Relaxed structures: Zn0.4375Cd0.5625Se/Zn0.3125Cd0.6875S on Zn0.625Cd0.375Se(001)

Each layer is strained to the substrate's lattice, and an alloy is one quasirandom cell.

Bulk Zn0.3125Cd0.6875S, strained in its (001) plane (11 Cd, 16 S and 5 Zn atoms), relaxed in r2SCAN+rVV10:
32
Lattice="8.235 0 0 0 8.235 0 0 0 11.0689" pbc="T T T"
Zn 0.004 0.041 0.69
Zn 4.114 0.047 0.687
Zn 0.003 4.076 0.693
Cd 4.128 4.074 0.693
S 2.059 0.007 1.873
S 6.178 0.128 1.92
S 6.298 3.996 2.019
S 1.945 4.12 1.969
Zn 6.203 2.035 3.321
Cd 6.196 6.206 3.328
Cd 2.045 2.035 3.373
Cd 2.041 6.21 3.363
S 8.111 2.046 4.695
S 4.248 2.062 4.656
S 0.001 6.175 4.84
S 4.117 6.174 4.803
Cd 0.005 0.045 6.226
Cd 4.104 0.052 6.212
Cd 0.007 4.061 6.238
Cd 4.107 4.067 6.225
S 6.175 0.005 7.652
S 2.047 0.124 7.72
S 6.17 4.114 7.689
S 2.059 3.987 7.758
Zn 2.033 2.034 9.092
Cd 6.201 2.042 9.129
Cd 2.029 6.191 9.093
Cd 6.201 6.195 9.113
S 3.995 1.944 10.391
S 0.119 2.058 10.487
S 4.12 6.295 10.53
S 8.226 6.177 10.623

A superlattice of the two layers (29 Cd, 24 S, 24 Se and 19 Zn atoms), relaxed in r2SCAN:
96
Lattice="8.235 0 0 0 8.235 0 0 0 34.6661" pbc="T T T"
Cd 4.117 0.044 0.64
Zn 8.2 0.032 0.675
Cd 4.115 4.072 0.682
Zn 8.201 4.082 0.667
Se 6.26 0.003 2.134
Se 1.946 0.112 2.136
Se 1.925 3.994 2.171
Se 6.28 4.117 2.164
Zn 1.976 2.031 3.663
Cd 1.999 6.188 3.655
Cd 6.21 2.045 3.771
Cd 6.229 6.194 3.763
Se 3.955 2.056 5.121
Se 0.128 1.938 5.281
Se 4.085 6.171 5.265
Se 0.031 6.289 5.414
Zn 0.037 0.035 6.844
Cd 4.049 0.046 6.838
Cd 0.037 4.072 6.81
Cd 4.037 4.065 6.833
Se 6.28 0.12 8.268
Se 1.925 0.001 8.417
Se 6.172 4.004 8.372
Se 2.021 4.12 8.522
Zn 1.992 2.036 9.819
Zn 6.246 2.035 9.803
Zn 1.986 6.203 9.831
Cd 6.242 6.207 9.813
Se 4.118 2.025 11.057
Se 3.999 6.196 11.188
Se 0.003 2.058 11.291
Se 0.114 6.176 11.414
Zn 0.035 0.036 12.725
Zn 0.037 4.082 12.743
Cd 4.047 4.063 12.716
Cd 4.044 0.043 12.773
Se 6.286 0.004 14.127
Se 6.266 4.123 14.137
Se 1.91 0.103 14.303
Se 1.941 3.998 14.315
Zn 1.977 2.036 15.805
Cd 6.238 2.056 15.759
Cd 1.985 6.177 15.823
Cd 6.247 6.191 15.757
Se 4.02 1.952 17.174
Se 4.146 6.287 17.325
Se 0.081 2.068 17.369
Se 8.197 6.174 17.513
Zn 4.136 0.054 18.737
Cd 4.148 4.069 18.726
Zn 8.221 0.047 18.782
Zn 8.219 4.079 18.812
S 2.077 0.015 19.937
S 6.166 0.134 20.03
S 1.965 4.117 20.04
S 6.281 3.992 20.137
Cd 2.058 6.213 21.444
Cd 6.197 6.208 21.444
Cd 2.063 2.037 21.466
Zn 6.206 2.036 21.456
S 8.133 2.044 22.807
S 4.249 2.061 22.781
S 0.021 6.177 22.939
S 4.116 6.177 22.917
Cd 4.113 0.049 24.339
Cd 4.117 4.071 24.349
Cd 0.025 0.039 24.35
Cd 0.025 4.066 24.356
S 6.188 0.004 25.779
S 6.185 4.116 25.812
S 2.065 0.124 25.859
S 2.075 3.987 25.891
Zn 2.048 2.035 27.24
Cd 2.062 6.189 27.237
Cd 6.21 6.195 27.249
Cd 6.205 2.043 27.264
S 4.01 1.949 28.557
S 0.129 2.058 28.617
S 0.01 6.177 28.75
S 4.143 6.29 28.7
Zn 0.028 0.039 29.893
Zn 4.134 0.047 29.927
Zn 0.027 4.079 29.894
Cd 4.148 4.072 29.958
S 2.055 0.011 31.105
S 6.224 0.133 31.146
S 6.348 3.992 31.247
S 1.937 4.116 31.204
Cd 6.27 6.207 32.545
Cd 1.986 2.033 32.622
Zn 6.261 2.036 32.559
Cd 1.985 6.212 32.6
S 4.253 2.07 33.791
S 4.134 6.165 33.919
S 8.105 2.042 34.053
S 0.001 6.186 34.18
